Relaxed structures: amorphous As31Ge26Ga12Se31

A learned potential made each cell by melting and quenching, and DFT then relaxed it at 0 K.

A cell of the glass, with its volume free (As30Ga12Ge25Se30), relaxed in r2SCAN+rVV10:
97
Lattice="13.5304 0 0 0 13.5304 0 0 0 13.5304" pbc="T T T"
Ga 13.506 11.607 0.045
Ga 2.368 9.752 0.095
Ge 2.948 2.981 0.208
Se 1.009 5.956 0.169
Se 2.283 12.118 0.218
Se 8.936 3.547 0.28
Se 10.897 6.375 0.487
Ge 6.109 8.854 0.669
Se 0.075 9.348 0.959
Ga 9.617 12.522 1.018
Se 12.016 13.301 1.07
As 7.01 6.596 1.189
As 3.762 4.917 1.499
As 9.22 10.136 1.571
Se 3.857 8.465 1.67
Se 1.652 1.833 1.823
As 6.87 10.646 2.195
Se 5.31 3.41 2.547
Se 8.652 0.584 2.742
Ga 9.434 3.027 2.674
Se 11.829 3.276 2.667
Ga 3.583 1.87 3.269
Se 4.373 13.097 3.329
Se 11.789 10.391 3.379
Ge 12.445 12.715 3.416
Se 10.902 7.164 3.57
Se 0.948 5.533 3.851
As 6.97 8.964 3.983
Ge 12.151 5.181 4.103
Ge 4.578 8.565 4.057
Se 8.107 4.357 4.219
Ge 1.214 12.113 4.305
Ge 10.278 13.506 4.42
Se 4.398 6.322 4.789
Se 6.574 1.485 5.457
As 3.214 10.058 5.471
Ge 5.373 12.943 5.515
As 3.101 2.499 5.623
Ge 11.181 10.365 5.643
Ge 6.87 10.847 5.638
Ge 1.53 0.622 5.678
Ge 10.66 7.979 5.807
As 1.308 8.52 5.832
Se 10.474 1.859 5.895
Ge 1.607 4.427 5.916
As 9.258 11.859 5.936
Ge 9.183 5.026 6.264
Ge 11.646 4.847 6.476
Ge 2.77 6.614 6.533
Ge 13.219 11.602 6.461
Ge 12.923 1.472 6.732
Se 8.562 7.278 6.731
Ga 8.203 1.565 7.167
Se 12.263 7.011 7.271
As 3.138 13.202 7.453
As 13.445 3.69 7.65
Ge 4.234 9.686 7.731
As 0.779 9.958 7.888
Se 7.942 3.873 8.05
As 6.664 10.147 8.074
Ge 10.234 12.505 8.15
As 12.664 13.19 8.321
Se 4.024 7.401 8.437
As 6.256 12.572 8.53
As 2.453 1.739 8.646
As 2.666 11.217 8.974
As 4.845 2.317 9.069
Se 10.224 10.17 9.106
As 8.354 0.213 9.18
Ga 12.664 9.643 9.799
As 4.726 4.543 10.094
As 2.288 4.759 10.171
Ge 12.678 2.559 10.297
Ge 8.973 4.011 10.392
Se 11.302 4.6 10.438
Se 8.148 6.235 10.708
Se 12.936 7.481 10.732
As 5.051 12.261 10.662
As 1.884 0.832 10.899
Ge 4.315 1.009 11.077
Se 12.503 11.533 11.349
Ga 10.068 11.074 11.425
Se 2.971 8.849 11.526
Se 11.312 1.109 11.626
Ga 1.911 6.721 11.605
As 1.364 3.109 11.786
Ge 6.588 9.589 11.816
Ga 9.075 1.9 11.911
As 6.009 3.837 12.096
As 8.599 12.969 12.335
As 8.935 9.347 12.724
As 6.369 11.972 12.685
Ga 8.73 6.843 12.95
Ga 12.826 7.506 13.124
As 5.093 1.842 13.215
As 5.158 5.853 13.223
Ge 11.523 4.016 13.379

A cell of the glass, with its volume free (As32Ga12Ge27Se32), relaxed in r2SCAN+rVV10:
103
Lattice="13.9114 0 0 0 13.9114 0 0 0 13.9114" pbc="T T T"
Ge 7.876 11.66 0.231
Ge 8.362 2.869 0.304
Ge 5.301 4.585 0.332
Ge 1.64 5.294 0.314
As 5.614 10.598 0.374
Ge 9.124 7.563 0.457
As 9.949 5.088 0.705
As 3.479 7.76 1.029
As 12.643 10.946 1.099
Se 13.663 6.682 1.177
Ga 4.015 2.189 1.506
Ge 12.233 4.857 1.616
Ge 11.151 12.814 1.675
As 6.98 7.193 1.787
Ge 1.385 13.765 1.762
Se 6.313 3.003 1.97
As 3.805 13.73 1.958
Se 10.645 8.494 2.055
Ga 4.319 5.845 2.322
Se 2.569 4.006 2.433
As 8.843 12.322 2.42
Se 1.352 9.609 2.656
As 5.572 10.711 2.826
Ge 0.42 11.744 2.761
As 0.139 1.636 2.975
Ge 3.671 9.165 3.014
Ga 9.145 9.956 3.194
Se 9.281 2.509 3.281
As 6.971 8.851 3.593
Ge 12.134 0.057 3.661
Se 12.668 4.495 3.95
Ge 3.564 0.052 4.372
As 5.298 5.896 4.587
Ga 10.443 4.049 4.678
Ge 10.06 0.864 4.819
Se 9.371 6.233 4.809
Se 5.839 0.961 4.95
As 1.636 6.844 4.876
Ge 11.609 7.478 4.879
As 13.21 12.2 4.94
As 1.603 1.613 4.984
As 3.887 7.849 5.126
Se 10.477 9.795 5.345
Se 3.533 11.841 5.582
Ga 7.976 13.543 5.68
Se 3.883 4.289 5.766
Se 7.194 11.317 5.994
As 0.575 8.66 6.13
As 0.238 0.124 6.337
Se 7.483 3.974 6.45
Se 10.865 2.465 6.606
Ga 8.432 6.165 7.128
Ge 2.649 9.738 7.05
Ge 8.807 9.899 7.054
Se 6.99 8.198 7.214
As 1.537 6.66 7.314
Ga 2.121 12.859 7.293
Ga 5.629 1.199 7.375
Ge 11.761 7.035 7.417
Ge 5.337 3.634 7.535
As 13.445 5.244 7.664
Se 7.833 0.352 8.021
Ga 8.809 2.566 7.951
As 12.374 9.188 8.473
As 3.947 13.868 8.596
Se 1.209 11.113 8.712
As 10.087 5.933 8.843
As 10.132 10.073 9.185
Se 5.571 5.107 9.365
Se 3.793 8.565 9.551
Ga 6.249 8.953 9.553
Se 2.976 1.647 9.94
Se 6.838 11.257 9.9
Ge 13.7 5.714 10.077
Ge 9.572 7.908 10.216
Se 8.941 2.8 10.298
Ge 4.759 12.24 10.339
Se 2.112 5.196 10.447
Ga 2.853 10.709 10.471
Ge 13.068 8.039 10.632
Ga 6.697 3.454 10.692
Se 12.612 1.993 10.826
Se 12.58 11.967 11.046
Se 7.418 7.718 11.181
Ge 4.903 1.825 11.394
As 3.044 7.061 11.544
Ge 10.262 12.779 11.576
Ge 12.566 4.244 11.733
As 10.396 5.296 12.183
As 11.091 7.729 12.167
As 1.004 8.174 12.323
As 4.964 13.522 12.457
Se 7.183 4.697 12.761
As 2.027 10.339 12.753
Se 9.683 10.765 12.899
Ge 13.077 1.286 13.041
Ge 13.898 11.734 13.004
Se 7.309 13.755 12.995
Se 3.638 3.021 13.098
As 1.187 13.872 13.234
Se 10.873 0.485 13.741
As 13.564 3.556 13.898
As 5.669 8.174 13.888

A cell of the glass, with its volume free (As30Ga12Ge25Se30), relaxed in r2SCAN+rVV10:
97
Lattice="13.6642 0 0 0 13.6642 0 0 0 13.6642" pbc="T T T"
Se 10.948 3.63 0.219
As 0.406 13.507 0.2
Ga 8.708 4.636 0.725
Ga 3.965 8.372 0.724
Se 3.668 12.353 0.723
Se 10.076 10.568 0.83
As 8.248 7.056 1.375
Se 0.994 3.665 1.576
Ge 1.064 6.103 1.607
Se 4.13 1.763 1.705
Ge 12.329 10.541 1.673
As 12.326 6.685 1.762
Se 6.491 10.951 2.502
As 10.317 13.483 2.823
Se 8.098 3.675 2.909
Se 3.055 9.032 2.928
Ga 6.436 1.663 2.998
As 13.062 8.657 3.05
Ga 2.986 3.407 3.064
Se 4.397 5.334 3.087
Ge 7.739 13.036 3.124
Ge 2.56 6.733 3.527
As 12.425 12.263 3.461
Ge 8.343 9.388 3.614
Se 12.012 4.32 3.924
Ga 4.659 10.618 4.172
Se 6.886 7.554 4.321
Ge 9.929 3.352 4.523
Se 3.352 12.546 4.529
As 11.184 8.592 4.629
Ge 10.286 0.96 4.967
As 11.069 11.023 5.136
Se 2.051 2.666 5.171
Se 5.572 2.26 5.387
Ga 13.252 2.952 5.443
As 1.168 6.289 5.444
As 7.23 12.665 5.561
Ge 5.899 9.22 5.741
As 12.495 0.676 5.973
As 8.02 10.417 6.04
Ga 4.878 13.615 6.015
Se 9.013 4.37 6.441
Ge 12.552 7.887 6.577
As 1.284 8.431 6.693
As 8.762 0.363 6.814
Ga 7.579 2.518 6.752
Ge 2.367 4.596 6.918
Se 5.135 5.594 6.878
Ge 12.094 11.255 7.42
Se 13.528 4.005 7.664
Ge 5.719 7.757 7.712
As 11.936 5.805 7.784
As 0.847 11.731 7.82
Se 8.151 7.64 8.018
Se 4.059 0.167 8.244
Se 11.419 9.133 8.339
As 11.977 1.095 8.367
Ga 8.764 10.335 8.67
Se 6.163 10.94 8.84
As 10.629 12.675 8.868
Se 6.681 2.847 9.061
Ga 5.145 4.738 9.135
As 1.465 7.735 9.07
As 0.467 0.092 9.245
Ge 6.311 13.555 9.152
As 12.848 6.881 9.819
Ge 1.077 10.151 9.751
As 4.513 7.807 9.896
Se 3.122 4.093 10.247
Ge 8.132 7.097 10.341
Se 9.735 5.214 10.481
Ge 12.431 12.519 10.593
Ge 5.335 9.905 10.773
Ga 8.175 3.39 10.855
Se 13.459 4.827 11.009
As 5.962 6.202 10.959
As 3.139 11.018 11.083
Se 9.131 1.184 11.227
As 8.917 9.158 11.44
As 12.913 10.294 11.417
Se 5.493 0.729 11.529
Ge 11.405 2.168 11.754
As 1.592 1.106 12.059
Ge 3.495 13.25 12.208
Ga 11.559 5.394 12.322
Ge 3.903 4.81 12.478
As 6.892 9.809 12.733
Se 11.847 13.532 12.813
Se 6.967 3.558 12.979
Ge 7.456 1.026 13.236
As 12.09 7.608 13.159
Se 2.253 6.808 13.283
Ge 2.755 10.323 13.432
Ge 0.365 11.018 13.5
Ge 2.708 2.823 13.608
As 6.216 7.566 13.589
Ge 9.819 8.335 13.584

A cell of the glass, with its volume free (As32Ga12Ge27Se32), relaxed in r2SCAN+rVV10:
103
Lattice="13.8993 0 0 0 13.8993 0 0 0 13.8993" pbc="T T T"
Se 12.995 6.129 0.422
As 2.886 11.006 0.413
Ge 1.207 9.137 0.535
As 6.35 6.706 0.964
As 2.539 7.12 1.02
Ga 2.001 13.24 0.962
Se 7.325 2.909 1.095
Ge 9.552 4.051 1.11
Ga 13.283 2.356 1.534
Ga 5.285 4.554 1.495
Se 3.954 0.605 1.57
Ge 6.514 11.162 1.669
Se 13.705 13.725 1.775
Ge 4.547 7.957 2.133
Se 11.594 8.74 2.198
Ga 10.123 10.724 2.173
As 8.053 9.398 2.297
As 4.264 10.411 2.362
As 10.994 2.634 2.53
As 9.573 6.046 2.55
Ga 13.73 5.572 2.69
Ge 0.038 9.37 2.722
As 6.763 13.391 2.762
Se 1.044 3.5 2.889
As 11.451 4.794 3.655
Se 10.768 12.408 3.709
Se 4.466 4.486 3.795
Se 0.637 7.41 3.996
Ga 0.65 13.249 4.049
As 8.045 4.908 4.099
Ge 4.705 6.757 4.348
Ge 8.528 12.655 4.375
Ge 7.801 10.333 4.524
Se 0.228 10.921 4.495
Ge 5.132 12.759 4.538
Se 2.982 13.862 4.587
As 6.771 2.04 5.031
Ge 9.268 1.514 5.225
Se 5.489 10.431 5.251
As 7.199 6.761 5.38
Se 13.381 0.859 5.52
Ge 9.871 3.991 5.545
Ge 1.109 2.683 5.587
Se 11.08 8.119 5.922
Ge 8.701 8.653 6.049
Se 3.384 7.301 6.202
As 5.822 0.219 6.434
As 7.937 12.979 6.781
Se 13.26 4.259 6.999
Ga 6.366 3.126 7.171
Ge 7.185 5.39 7.433
Se 4.021 3.382 7.547
Se 0.46 9.508 7.497
Se 11.086 11.726 7.519
As 9.446 0.757 7.586
Ge 11.973 9.501 7.687
Se 3.329 11.87 7.812
Se 9.633 5.267 7.853
Ga 4.004 5.706 7.926
Se 7.863 9.003 8.218
Ga 8.706 11.169 8.279
Ge 13.705 6.46 8.373
Ge 1.216 11.411 8.82
As 3.893 0.032 8.947
As 7.649 1.8 8.888
As 13.715 13.435 9.02
Se 5.974 6.467 9.136
Ga 13.139 3.42 9.292
Se 2.161 6.677 9.339
Ge 9.289 3.41 9.555
Se 1.556 2.971 9.833
As 11.27 1.991 9.922
Se 11.357 8.987 9.91
Ge 1.731 0.639 10.075
Ga 11.177 11.41 10.06
Se 8.871 12.064 10.537
Se 12.71 5.557 10.578
As 5.384 12.952 10.716
As 1.969 10.482 10.928
As 12.676 12.917 11.175
As 5.665 1.421 11.432
As 8.209 4.387 11.556
Ge 2.448 5.885 11.623
As 4.544 4.616 11.796
Ge 3.409 12.169 11.978
Ge 11.303 2.618 12.277
Ge 13.664 8.786 12.315
As 0.186 11.287 12.401
As 2.067 0.278 12.494
Ge 0.239 4.893 12.537
As 5.621 6.804 12.525
Ge 7.74 2.194 12.643
Ga 8.726 10.647 12.601
As 3.388 7.897 12.718
As 10.267 4.816 12.779
Se 9.311 8.341 12.795
As 13.665 2.466 12.981
Se 9.745 0.955 13.153
Se 6.562 11.426 13.22
Ge 4.036 1.538 13.279
Ge 11.462 9.121 13.588
Se 10.741 11.515 13.787
As 3.476 3.822 13.851

A cell of the glass, with its volume free (As30Ga12Ge25Se30), relaxed in r2SCAN+rVV10:
97
Lattice="13.4778 0 0 0 13.4778 0 0 0 13.4778" pbc="T T T"
As 1.821 9.377 0.239
Ga 7.358 4.773 0.312
Ge 2.437 0.906 0.421
As 10.646 0.219 0.965
As 13.248 10.384 1.211
Ge 8.861 3.245 1.35
As 8.625 12.227 1.389
As 6.638 0.079 1.86
As 4.007 2.208 1.904
Ge 12.397 8.19 1.882
Se 5.936 5.762 2.014
As 2.858 7.876 2.013
As 3.075 4.473 2.123
Se 10.913 4.089 2.228
Ge 2.648 12.448 2.329
As 0.655 4.319 2.588
Se 6.331 9.9 2.726
Ge 0.766 6.807 2.754
As 7.983 6.646 2.912
Ge 7.561 1.997 3.01
Se 10.401 8.339 3.139
As 0.798 11.039 3.332
Ge 4.317 10.863 3.589
Se 2.828 1.04 3.778
Ge 4.142 4.848 4.314
Ge 6.562 8.131 4.307
As 2.748 9.038 4.263
Ga 6.223 3.514 4.396
Se 12.929 1.181 4.534
As 9.402 1.353 4.474
Ge 10.218 3.65 4.482
Ga 12.619 12.305 4.67
As 8.199 5.073 4.782
Se 10.219 11.679 4.85
Ge 0.506 4.725 5.025
Ge 4.336 7.238 5.016
Se 0.596 7.083 5.155
Ga 10.426 9.309 5.34
Se 5.299 11.876 5.629
Ga 4.315 0.657 5.692
Se 2.531 3.866 6.096
As 8.136 8.628 6.162
As 11.857 4.282 6.263
Se 5.884 2.279 6.488
Ge 8.141 0.962 6.692
Ge 0.161 1.031 6.894
As 8.345 6.296 6.873
Se 11.697 8.627 7.203
Se 12.962 12.085 7.153
Ge 10.538 12.801 7.207
Ga 10.797 6.381 7.271
Se 2.158 9.826 7.264
Se 4.772 6.891 7.354
Se 2.732 0.46 7.511
Ga 3.552 11.675 7.451
Ge 11.388 2.189 7.716
Se 9.046 3.094 7.711
Ga 3.046 5.437 7.974
Ge 7.695 9.091 8.664
Se 0.764 5.932 8.835
As 9.244 11.113 8.752
Se 5.128 11.777 9.292
Ge 5.231 9.266 9.623
Se 3.683 3.854 9.701
Se 10.92 5.914 9.652
Ge 2.424 9.337 9.671
Se 7.145 1.178 9.993
As 7.194 5.553 9.963
As 0.266 8.089 9.954
Ga 8.387 3.367 10.126
Ge 9.527 7.838 10.064
Ge 11.731 2.261 10.228
As 10.941 9.947 10.214
As 11.25 13.324 10.347
Ge 8.823 12.991 10.362
Ga 1.394 4.315 10.654
Se 1.393 11.326 10.703
As 0.614 1.981 10.759
Ga 5.173 5.095 11.169
Ga 3.588 12.026 11.254
As 10.282 3.506 11.747
Ge 6.448 9.929 11.753
Se 3.709 0.902 11.855
As 8.264 6.499 11.968
Se 4.512 7.116 12.354
Ge 0.577 7.59 12.366
As 8.209 11.656 12.375
As 10.323 10.469 12.554
As 11.832 12.444 12.619
Ge 6.375 0.787 12.722
Se 1.587 5.471 12.717
Se 5.614 3.341 12.891
As 9.254 1.653 13.036
Se 4.779 11.048 13.086
Se 0.303 1.85 13.158
Se 11.799 7.35 13.195
As 6.642 7.955 13.161

A cell of the glass, with its volume free (As32Ga12Ge27Se32), relaxed in r2SCAN+rVV10:
103
Lattice="13.8562 0 0 0 13.8562 0 0 0 13.8562" pbc="T T T"
As 11.164 9.147 0.043
Ge 10.633 3.042 0.153
Ge 12.639 7.107 0.43
As 5.9 1.937 0.585
As 13.163 0.139 1.025
As 2.994 13.676 0.972
Ga 5.017 8.821 1.106
As 1.331 1.57 1.615
Se 3.489 10.583 1.566
As 3.119 5.291 1.678
Se 7.413 9.34 1.715
Ga 1.441 9.351 1.719
Ga 7.606 11.795 1.675
As 5.021 3.752 1.976
Se 9.971 12.291 1.968
As 6.758 5.429 2.109
Se 9.871 6.622 2.157
Ge 11.07 10.218 2.237
Ge 10.798 4.315 2.309
Ge 4.928 0.498 2.374
Se 13.149 4.543 2.561
Ge 4.767 6.923 2.605
Se 13.408 10.791 2.808
Se 1.411 7.59 3.305
Se 6.291 12.772 3.457
Se 11.527 1.143 3.666
Ge 10.301 8.359 3.85
Ge 4.634 2.385 3.991
As 1.393 1.321 4.129
Ga 13.278 2.718 4.078
As 9.679 3.752 4.428
As 7.47 4.92 4.371
As 2.571 3.502 4.546
As 8.519 1.559 4.602
Ga 13.85 9.073 4.582
As 4.342 7.144 5.042
As 2.825 11.201 5.295
Ge 6.582 2.859 5.384
Se 11.96 7.81 5.384
Se 11.415 11.799 5.618
Ge 8.343 8.501 5.7
Ge 11.604 0.264 5.87
Ge 6.594 6.629 5.905
Se 6.664 10.344 5.99
Ge 4.353 9.416 6.119
Se 13.03 4.171 6.172
As 0.833 10.332 6.509
As 9.668 1.512 6.808
Se 5.177 13.703 6.907
Ge 2.79 3.327 6.989
Se 13.662 0.481 7.06
Se 9.53 5.64 7.132
As 2.952 12.812 7.14
Ge 10.859 3.68 7.181
As 1.698 8.237 7.551
Se 8.574 12.637 7.604
Ge 0.44 2.743 7.687
As 6.659 3.088 7.831
Se 9.576 9.188 7.783
Ge 4.511 1.884 7.954
Ge 5.813 5.396 7.954
Ge 10.812 11.477 8.006
As 3.375 5.386 8.276
Ga 7.618 10.554 8.317
As 3.801 9.029 8.509
Se 12.524 6.989 8.671
Ge 8.554 0.782 9.119
Ge 3.01 11.327 9.161
As 6.924 7.076 9.321
Ge 11.315 3.147 9.539
Ge 9.191 6.097 9.488
As 0.57 11.933 9.493
Se 11.02 0.75 9.8
Se 13.673 3.307 9.92
Ge 0.604 7.876 9.875
As 3.189 1.642 9.952
Ge 10.907 7.764 10.335
Se 13.055 10.136 10.32
Ga 3.487 4.086 10.433
Se 6.461 10.573 10.36
As 9.197 3.881 10.523
As 4.854 0.423 11.28
Se 10.188 11.943 11.487
As 3.529 12.18 11.474
As 1.3 13.341 11.452
Ga 6.363 6.572 11.599
Se 1.838 5.181 11.806
Se 5.47 4.336 12.008
Se 12.129 6.18 11.985
Ge 8.075 11.025 12.122
Ga 10.623 0.362 12.324
Ga 10.156 4.921 12.51
Se 4.635 8.017 12.638
Ge 13.027 10.422 12.78
Se 8.312 6.641 13.04
As 12.587 1.728 13.085
As 3.785 1.568 13.219
Ga 3.679 5.746 13.164
Se 0.744 8.577 13.348
Ga 8.698 9.017 13.431
Se 6.719 12.475 13.415
Se 8.92 1.399 13.636
As 0.644 12.289 13.577
